Relaxed point defects in YB3C3 (Pm-3n)

Each is one defect in a periodic cell, named by the atoms that it adds and removes. Nearby atoms may have rearranged, and its site needn't be the most stable one. Unless it was free, the lattice is the bulk crystal's, which may come from another functional.

Y in place of one C atom (B48C47Y17, charge +3), loosely relaxed in r2SCAN:
112
Lattice="9.603 0 0 0 9.603 0 0 0 9.603" pbc="T T T"
B 7.248 1.217 0.008
C 8.482 2.43 0.026
Y 1.195 1.911 0.485
C 7.209 0.004 1.188
B 4.754 2.39 1.18
C 2.402 4.843 1.202
C 7.213 4.799 1.204
B 0.01 7.159 1.209
B 4.807 7.194 1.193
C 2.556 9.561 1.158
B 9.128 2.511 1.573
B 1.203 0.029 2.368
B 8.378 0.005 2.41
C 4.796 1.209 2.391
C 9.433 1.247 2.438
C 4.766 3.611 2.413
B 1.198 4.825 2.397
B 3.594 4.827 2.39
B 5.988 4.824 2.396
B 8.374 4.836 2.417
C 4.812 6.01 2.369
C 9.588 6.029 2.386
Y 2.42 7.209 2.395
Y 7.202 7.188 2.425
C 0.034 8.429 2.386
C 4.804 8.396 2.418
B 3.614 9.587 2.395
B 6.005 9.595 2.408
Y 6.942 2.429 2.497
C 9.596 3.665 2.516
Y 2.587 2.479 2.772
C 2.362 0.016 3.574
C 2.403 4.833 3.606
C 7.168 4.822 3.604
B 0.011 7.236 3.585
B 4.806 7.213 3.59
C 7.192 9.585 3.605
B 4.805 2.409 3.655
B 9.566 2.448 3.669
Y 9.579 0.006 4.786
B 2.386 1.184 4.844
B 7.192 1.2 4.807
C 1.201 2.417 4.832
C 5.99 2.411 4.821
C 8.37 2.429 4.814
B 7.19 3.637 4.806
B 2.391 3.659 4.845
Y 4.797 4.849 4.809
Y 9.55 4.861 4.781
B 2.389 6.021 4.794
B 7.177 6.019 4.795
C 1.199 7.216 4.783
C 3.605 7.223 4.779
C 6 7.207 4.787
C 8.397 7.228 4.782
B 2.389 8.418 4.766
B 7.197 8.414 4.788
Y 4.802 9.573 4.815
C 3.61 2.408 4.851
C 2.415 0.007 5.973
C 7.194 0.025 5.991
B 4.786 2.401 6.027
B 9.591 2.408 5.976
C 2.395 4.84 5.987
C 7.182 4.842 5.985
B 0.007 7.209 5.976
B 4.823 7.205 5.98
C 9.527 3.641 7.145
Y 2.452 7.226 7.142
Y 7.206 7.192 7.15
B 1.206 0.005 7.18
B 6.022 0.002 7.178
B 8.4 0.007 7.172
C 0.01 1.197 7.159
C 4.791 1.192 7.2
Y 7.144 2.429 7.175
Y 2.322 2.478 7.22
C 4.795 3.61 7.209
B 3.613 4.82 7.181
B 6.002 4.819 7.185
B 8.376 4.818 7.175
B 1.208 4.858 7.154
C 0.012 6.014 7.16
C 4.815 6.015 7.164
C 4.838 8.395 7.18
C 9.593 8.396 7.17
B 3.625 9.581 7.163
B 9.504 2.45 8.2
B 0.009 7.155 8.348
C 2.415 9.486 8.335
B 4.781 2.402 8.382
C 7.202 4.79 8.389
C 2.453 4.858 8.359
B 4.814 7.193 8.368
C 7.233 9.595 8.391
B 2.871 0.819 9.494
Y 0.074 4.779 9.525
Y 9.412 9.235 9.521
C 3.522 2.376 9.578
C 5.999 2.396 9.6
B 7.22 3.621 9.597
B 2.5 3.806 9.557
Y 4.859 4.825 9.571
B 2.408 6.024 9.592
B 7.212 5.971 9.599
C 1.196 7.168 9.581
C 3.633 7.192 9.576
C 6.013 7.178 9.586
C 8.391 7.15 9.594
B 2.441 8.336 9.556
B 7.199 8.35 9.59
Y 5.061 9.504 9.576

Y in place of one C atom (B48C47Y17, charge -1), loosely relaxed in r2SCAN:
112
Lattice="9.603 0 0 0 9.603 0 0 0 9.603" pbc="T T T"
B 7.286 1.246 0.004
C 8.476 2.505 0.023
B 2.428 3.704 0.006
Y 4.754 4.774 0
B 7.201 5.936 -0.001
C 8.389 7.08 0.002
C 3.639 7.167 0.003
Y 1.135 1.612 0.07
C 3.479 2.352 0.051
C 7.253 0.01 1.201
B 4.744 2.382 1.22
C 2.381 4.849 1.224
C 7.194 4.791 1.225
B 0.016 7.126 1.221
B 4.813 7.187 1.206
C 2.534 9.473 1.224
B 9.381 2.586 1.565
B 1.222 0.026 2.339
B 6.037 0.001 2.417
B 8.418 0.03 2.414
C 4.798 1.202 2.408
C 9.58 1.24 2.382
Y 7.035 2.438 2.443
C 4.765 3.611 2.409
B 3.597 4.842 2.409
B 5.97 4.82 2.4
B 8.358 4.848 2.447
B 1.213 4.886 2.445
C 4.785 6.014 2.405
C 9.587 6.034 2.413
Y 2.447 7.265 2.404
C 0.015 8.415 2.398
C 4.865 8.395 2.416
B 3.645 9.591 2.408
Y 2.334 2.562 2.538
Y 7.195 7.184 2.451
C 9.54 3.723 2.605
C 2.374 0.037 3.593
C 7.211 0.005 3.605
B 4.767 2.412 3.611
C 7.138 4.846 3.611
C 2.414 4.865 3.618
B 0.005 7.244 3.605
B 4.818 7.218 3.604
B 9.571 2.451 3.666
Y 4.765 0.01 4.793
Y 9.591 0.039 4.819
B 2.385 1.205 4.811
B 7.18 1.207 4.794
C 1.198 2.448 4.82
C 3.591 2.401 4.801
C 5.98 2.438 4.806
C 8.36 2.405 4.787
B 2.395 3.644 4.81
B 7.178 3.636 4.793
Y 4.788 4.823 4.8
Y 9.554 4.878 4.807
B 2.418 6.046 4.802
B 7.158 6.026 4.799
C 1.2 7.235 4.793
C 6 7.219 4.78
C 8.394 7.22 4.809
C 3.606 7.253 4.799
B 2.374 8.442 4.791
B 7.191 8.417 4.793
B 9.564 2.445 5.947
C 2.397 0.032 6.004
C 7.179 0.008 5.981
B 4.779 2.407 5.999
C 7.152 4.843 5.984
C 2.428 4.86 5.988
B 0.009 7.23 5.994
B 4.824 7.219 5.98
C 9.542 3.703 7.029
Y 7.1 2.414 7.147
Y 2.318 2.559 7.139
Y 7.196 7.171 7.144
B 1.194 0.038 7.244
B 8.385 0.004 7.166
C 4.803 1.203 7.189
C 9.555 1.208 7.179
C 4.768 3.601 7.219
B 3.609 4.847 7.189
B 5.973 4.804 7.202
B 8.357 4.839 7.151
B 1.213 4.867 7.158
C 4.8 6.016 7.165
C 9.596 6.023 7.176
Y 2.453 7.289 7.188
C 0.007 8.415 7.186
C 4.866 8.388 7.185
B 3.649 9.59 7.178
B 6.027 9.601 7.181
B 9.39 2.526 8.069
B 4.76 2.375 8.392
C 2.416 4.837 8.381
C 7.188 4.786 8.373
B 0.02 7.125 8.356
B 4.816 7.181 8.385
C 2.557 9.499 8.365
C 7.251 9.586 8.394
B 3.087 0.729 9.599
C 5.991 2.399 9.586
B 7.206 3.625 9.594
Y 0.11 4.626 9.56
B 2.399 6.014 9.598
C 6.017 7.136 9.592
C 1.206 7.17 9.575
B 2.471 8.341 9.593
B 7.193 8.285 9.599
Y 9.336 9.134 9.581
Y 5.163 9.499 9.595

Y in place of one C atom (B48C47Y17, charge -3), loosely relaxed in r2SCAN:
112
Lattice="9.603 0 0 0 9.603 0 0 0 9.603" pbc="T T T"
B 3.07 0.715 0
Y 1.104 1.583 0.046
C 8.457 2.48 0.015
B 2.409 3.692 0.013
Y 4.699 4.755 0.016
C 3.638 7.166 0.001
Y 9.349 9.12 0.008
B 4.721 2.372 1.2
C 7.186 4.785 1.222
C 2.404 4.854 1.227
B 0.013 7.122 1.222
B 4.818 7.179 1.208
C 2.523 9.461 1.238
C 7.251 9.6 1.211
B 9.301 2.531 1.56
B 1.211 0.023 2.363
B 8.401 0.014 2.434
C 4.783 1.199 2.399
C 9.565 1.222 2.433
Y 7.015 2.418 2.413
C 4.749 3.607 2.396
B 3.603 4.841 2.417
B 5.971 4.816 2.4
B 8.355 4.841 2.446
B 1.212 4.877 2.437
C 4.805 6.015 2.418
C 9.581 6.033 2.414
Y 7.209 7.189 2.434
Y 2.452 7.251 2.399
C 0.024 8.423 2.423
C 4.859 8.388 2.419
B 3.64 9.584 2.411
B 6.024 9.596 2.417
Y 2.272 2.519 2.51
C 9.539 3.719 2.574
C 2.395 0.037 3.608
B 4.754 2.41 3.599
B 9.558 2.448 3.648
C 7.134 4.841 3.612
C 2.42 4.87 3.617
B 0.01 7.239 3.607
B 4.825 7.217 3.611
C 7.185 9.6 3.61
Y 4.76 0.027 4.797
Y 0.003 0.057 4.81
B 2.394 1.227 4.813
B 7.178 1.204 4.791
C 3.595 2.414 4.795
C 5.972 2.43 4.805
C 8.354 2.403 4.782
C 1.204 2.461 4.817
B 2.399 3.645 4.806
B 7.173 3.631 4.791
Y 4.781 4.808 4.805
Y 9.571 4.857 4.789
B 2.418 6.048 4.802
B 7.16 6.025 4.795
C 1.201 7.229 4.793
C 5.999 7.214 4.799
C 8.392 7.226 4.797
C 3.605 7.254 4.807
B 2.382 8.442 4.798
B 7.185 8.412 4.801
B 9.562 2.451 5.934
C 2.393 0.043 6.006
C 7.193 -0.001 5.984
B 4.769 2.409 6.002
C 7.152 4.842 5.98
C 2.426 4.866 5.991
B 0.001 7.232 5.989
B 4.818 7.215 5.987
C 9.529 3.704 7.028
B 8.355 4.838 7.149
B 1.194 0.041 7.246
B 8.396 0.005 7.169
C 4.796 1.193 7.184
C 9.56 1.217 7.167
Y 7.07 2.403 7.154
Y 2.285 2.563 7.15
C 4.762 3.608 7.209
B 3.602 4.845 7.191
B 5.972 4.803 7.204
B 1.199 4.873 7.161
C 4.795 6.012 7.174
C 9.583 6.032 7.172
Y 7.199 7.16 7.153
Y 2.43 7.288 7.188
C 0.007 8.415 7.184
C 4.864 8.389 7.187
B 3.644 9.588 7.186
B 6.032 9.594 7.18
B 9.349 2.513 8.064
B 4.734 2.379 8.393
C 2.388 4.846 8.38
C 7.181 4.776 8.372
B 0.01 7.123 8.364
B 4.814 7.178 8.386
C 2.54 9.474 8.373
C 7.256 9.587 8.39
B 7.281 1.234 9.601
C 3.474 2.352 9.593
C 5.978 2.392 9.59
B 7.192 3.617 9.593
Y 0.105 4.581 9.592
B 7.194 5.931 9.598
B 2.391 6.013 9.598
C 6.014 7.129 9.588
C 8.38 7.08 9.599
C 1.202 7.155 9.586
B 2.468 8.337 9.601
B 7.192 8.28 9.586
Y 5.174 9.486 9.596

Y in place of one C atom (B48C47Y17, charge +2, atomic moments summing to 0.8 μB), loosely relaxed in r2SCAN:
112
Lattice="9.603 0 0 0 9.603 0 0 0 9.603" pbc="T T T"
B 7.25 1.218 0.009
C 8.48 2.424 0.037
Y 1.205 1.924 0.495
C 2.564 9.55 1.15
B 4.75 2.39 1.18
C 7.215 4.801 1.204
C 2.421 4.86 1.208
B 0.012 7.162 1.208
B 4.811 7.197 1.196
C 7.214 9.602 1.188
B 9.124 2.514 1.578
B 1.208 0.029 2.363
B 8.376 0.008 2.407
C 4.787 1.209 2.396
C 4.767 3.612 2.406
B 1.2 4.829 2.4
B 3.604 4.839 2.394
B 5.984 4.822 2.396
B 8.374 4.839 2.418
C 4.814 6.013 2.383
C 9.582 6.032 2.388
Y 2.43 7.211 2.396
Y 7.203 7.19 2.426
C 0.045 8.432 2.382
C 4.813 8.398 2.412
B 3.619 9.593 2.39
B 6.001 9.592 2.408
C 9.415 1.254 2.45
Y 6.939 2.425 2.499
C 9.597 3.668 2.514
Y 2.576 2.489 2.765
C 2.358 0.019 3.57
C 2.396 4.835 3.609
C 7.163 4.821 3.603
B 0.014 7.234 3.585
B 4.812 7.211 3.592
C 7.182 9.588 3.604
B 4.8 2.408 3.658
B 9.563 2.442 3.67
Y 9.572 0.004 4.784
B 2.386 1.186 4.839
B 7.19 1.2 4.804
C 1.198 2.418 4.831
C 3.606 2.406 4.848
C 5.986 2.418 4.824
C 8.364 2.426 4.813
B 7.185 3.634 4.809
Y 4.799 4.85 4.815
Y 9.551 4.858 4.784
B 2.395 6.023 4.793
B 7.178 6.019 4.791
C 1.199 7.218 4.782
C 3.604 7.22 4.78
C 6.001 7.211 4.786
C 8.397 7.223 4.783
B 2.384 8.417 4.768
B 7.19 8.41 4.79
Y 4.799 9.573 4.812
B 2.384 3.658 4.851
C 2.418 0.007 5.969
C 7.191 0.013 5.988
B 4.782 2.403 6.026
B 9.582 2.412 5.97
C 2.402 4.836 5.99
C 7.184 4.84 5.987
B 0.004 7.21 5.977
B 4.822 7.208 5.981
C 9.587 1.19 7.145
C 9.55 3.64 7.136
Y 2.451 7.22 7.145
Y 7.204 7.189 7.15
B 6.021 0.004 7.18
B 8.396 0.004 7.161
C 4.786 1.194 7.197
Y 7.155 2.427 7.18
Y 2.322 2.466 7.229
C 4.797 3.612 7.21
B 1.202 4.843 7.16
B 3.614 4.827 7.181
B 6.001 4.813 7.19
B 8.382 4.819 7.171
C 4.813 6.014 7.164
C 9.602 6.011 7.164
C 0.001 8.394 7.167
C 4.843 8.398 7.179
B 1.202 9.602 7.174
B 3.627 9.581 7.159
B 9.523 2.432 8.191
B 0.014 7.15 8.344
C 2.418 9.489 8.331
B 4.784 2.401 8.38
C 7.203 4.791 8.39
C 2.444 4.865 8.363
B 4.818 7.194 8.368
C 7.233 9.6 8.39
B 2.868 0.819 9.493
Y 0.076 4.771 9.53
Y 9.422 9.231 9.512
C 3.522 2.362 9.579
C 5.999 2.403 9.597
B 7.218 3.621 9.6
B 2.484 3.813 9.575
Y 4.848 4.823 9.574
B 2.42 6.032 9.588
B 7.218 5.974 9.599
C 1.199 7.17 9.58
C 3.637 7.193 9.577
C 6.016 7.177 9.581
C 8.395 7.153 9.595
B 2.44 8.334 9.559
B 7.201 8.346 9.591
Y 5.06 9.506 9.573

Y in place of one C atom (B48C47Y17, charge -2, atomic moments summing to 0.9 μB), loosely relaxed in r2SCAN:
112
Lattice="9.603 0 0 0 9.603 0 0 0 9.603" pbc="T T T"
B 7.291 1.245 0
C 3.491 2.35 0.005
C 8.472 2.49 0.015
B 2.432 3.708 0.014
Y 4.729 4.769 0.008
C 8.389 7.087 0.004
Y 1.131 1.626 0.104
C 7.254 0.005 1.205
B 4.737 2.379 1.201
C 7.194 4.792 1.223
C 2.407 4.86 1.23
B 0.015 7.126 1.222
B 4.817 7.187 1.206
C 2.532 9.47 1.224
B 9.327 2.561 1.57
B 1.219 0.026 2.348
B 8.408 0.024 2.425
C 4.792 1.204 2.4
C 9.568 1.233 2.412
Y 7.024 2.426 2.425
C 4.761 3.609 2.401
B 3.61 4.847 2.414
B 5.974 4.819 2.4
B 8.358 4.847 2.448
B 1.218 4.885 2.442
C 4.803 6.019 2.413
C 9.587 6.036 2.415
Y 7.202 7.189 2.448
Y 2.453 7.26 2.4
C 0.019 8.421 2.408
C 4.861 8.393 2.418
B 3.644 9.59 2.405
B 6.03 9.601 2.417
Y 2.31 2.552 2.529
C 9.544 3.729 2.591
C 2.385 0.036 3.596
C 7.197 0.001 3.607
B 4.764 2.412 3.605
C 7.136 4.844 3.613
C 2.424 4.869 3.619
B 0.01 7.243 3.606
B 4.825 7.219 3.609
B 9.567 2.453 3.655
Y 4.764 0.019 4.797
Y 9.601 0.05 4.807
B 2.391 1.216 4.809
B 7.182 1.209 4.791
C 3.596 2.406 4.8
C 5.979 2.436 4.805
C 8.36 2.409 4.782
C 1.204 2.456 4.814
B 2.402 3.647 4.81
B 7.177 3.635 4.793
Y 4.787 4.817 4.806
Y 9.561 4.87 4.798
B 2.42 6.048 4.803
B 7.16 6.027 4.798
C 1.202 7.234 4.793
C 6.002 7.219 4.791
C 8.393 7.225 4.801
C 3.608 7.255 4.804
B 2.38 8.442 4.792
B 7.187 8.417 4.799
B 9.568 2.448 5.938
C 2.396 0.039 6.001
C 7.188 0.008 5.981
B 4.778 2.409 6
C 7.156 4.847 5.983
C 2.426 4.863 5.991
B 0.004 7.234 5.989
B 4.824 7.219 5.985
C 9.539 3.703 7.029
B 1.194 0.038 7.238
B 8.393 0.009 7.165
C 4.803 1.198 7.187
C 9.563 1.214 7.16
Y 7.097 2.413 7.155
Y 2.311 2.556 7.156
C 4.772 3.607 7.213
B 3.606 4.845 7.192
B 5.976 4.807 7.203
B 8.36 4.839 7.152
B 1.206 4.872 7.16
C 4.797 6.015 7.17
C 9.59 6.03 7.172
Y 7.2 7.172 7.152
Y 2.444 7.288 7.187
C 0.006 8.415 7.186
C 4.868 8.391 7.186
B 3.647 9.591 7.182
B 6.032 9.601 7.18
B 9.399 2.516 8.069
B 4.752 2.38 8.393
C 2.398 4.845 8.38
C 7.189 4.784 8.373
B 0.017 7.125 8.361
B 4.817 7.184 8.385
C 2.536 9.482 8.359
C 7.26 9.593 8.391
B 3.086 0.711 9.586
C 5.993 2.399 9.588
B 7.206 3.622 9.593
Y 0.113 4.601 9.586
B 7.2 5.937 9.601
B 2.399 6.017 9.598
C 6.019 7.136 9.589
C 1.204 7.162 9.583
C 3.642 7.171 9.601
B 2.471 8.341 9.593
B 7.196 8.29 9.595
Y 9.353 9.141 9.596
Y 5.173 9.499 9.595

Y in place of one C atom (B48C47Y17, charge -4, atomic moments summing to 0.8 μB), loosely relaxed in r2SCAN:
112
Lattice="9.603 0 0 0 9.603 0 0 0 9.603" pbc="T T T"
B 3.093 0.687 0.015
B 7.289 1.237 -0.001
C 8.443 2.479 0.035
B 2.417 3.673 0.004
Y 4.696 4.748 0.014
B 7.189 5.928 -0.001
C 8.387 7.043 0.004
C 3.634 7.168 0.007
B 2.463 8.347 0.006
Y 9.323 9.094 0.005
C 7.244 0.001 1.217
B 4.722 2.374 1.204
C 2.406 4.838 1.224
C 7.18 4.786 1.227
B 0.015 7.091 1.209
B 4.814 7.183 1.211
C 2.517 9.455 1.257
B 9.301 2.512 1.56
B 1.206 0.015 2.359
B 8.391 0.023 2.436
C 4.781 1.203 2.403
C 9.567 1.211 2.439
Y 7.004 2.425 2.413
C 4.748 3.609 2.401
B 3.6 4.837 2.415
B 5.971 4.822 2.401
B 8.356 4.837 2.444
B 1.217 4.873 2.437
C 4.799 6.017 2.415
C 9.592 6.027 2.421
Y 7.22 7.201 2.439
Y 2.439 7.259 2.401
C 0.012 8.417 2.423
C 4.862 8.389 2.422
B 3.646 9.581 2.415
B 6.028 9.601 2.418
Y 2.268 2.5 2.479
C 9.54 3.71 2.566
C 2.401 0.034 3.611
C 7.181 0.009 3.611
B 4.751 2.418 3.599
B 9.562 2.441 3.644
C 7.135 4.849 3.614
C 2.421 4.868 3.618
B 0.007 7.239 3.607
B 4.823 7.221 3.61
Y 4.772 0.041 4.796
Y 0.01 0.056 4.812
B 2.398 1.223 4.809
B 7.18 1.212 4.794
C 3.595 2.416 4.79
C 5.973 2.443 4.804
C 8.36 2.407 4.786
C 1.206 2.464 4.812
B 2.402 3.641 4.8
B 7.173 3.638 4.793
Y 4.78 4.817 4.802
Y 9.57 4.852 4.785
B 2.418 6.049 4.804
B 7.161 6.031 4.8
C 1.201 7.234 4.793
C 5.999 7.218 4.798
C 8.392 7.227 4.801
C 3.607 7.257 4.812
B 2.386 8.446 4.8
B 7.183 8.419 4.801
B 9.562 2.452 5.937
C 2.396 0.046 6.007
C 7.192 0.004 5.979
B 4.766 2.419 5.998
C 7.15 4.846 5.98
C 2.431 4.868 5.989
B -0.001 7.237 5.994
B 4.823 7.22 5.992
C 9.531 3.715 7.021
Y 2.29 2.559 7.139
B 8.355 4.84 7.145
B 6.036 0.007 7.18
B 8.388 0.019 7.167
C 4.793 1.203 7.176
C 9.561 1.221 7.163
Y 7.049 2.406 7.152
C 4.759 3.612 7.209
B 3.603 4.849 7.193
B 5.973 4.812 7.203
B 1.208 4.878 7.159
C 4.796 6.017 7.177
C 9.596 6.033 7.171
Y 7.213 7.184 7.173
Y 2.425 7.294 7.2
C 0 8.418 7.186
C 4.868 8.395 7.192
B 3.649 9.597 7.188
B 1.196 0.036 7.253
B 9.338 2.524 8.04
C 7.251 0.019 8.377
B 4.733 2.378 8.392
C 2.398 4.84 8.381
C 7.18 4.781 8.369
B 0.016 7.098 8.386
B 4.81 7.183 8.388
C 2.548 9.475 8.369
Y 1.093 1.554 9.577
C 3.475 2.332 9.595
C 5.971 2.401 9.59
B 7.192 3.624 9.598
Y 0.108 4.55 9.584
B 2.396 6.004 9.601
C 1.204 7.13 9.593
C 6.014 7.133 9.589
B 7.195 8.274 9.597
Y 5.168 9.487 9.598
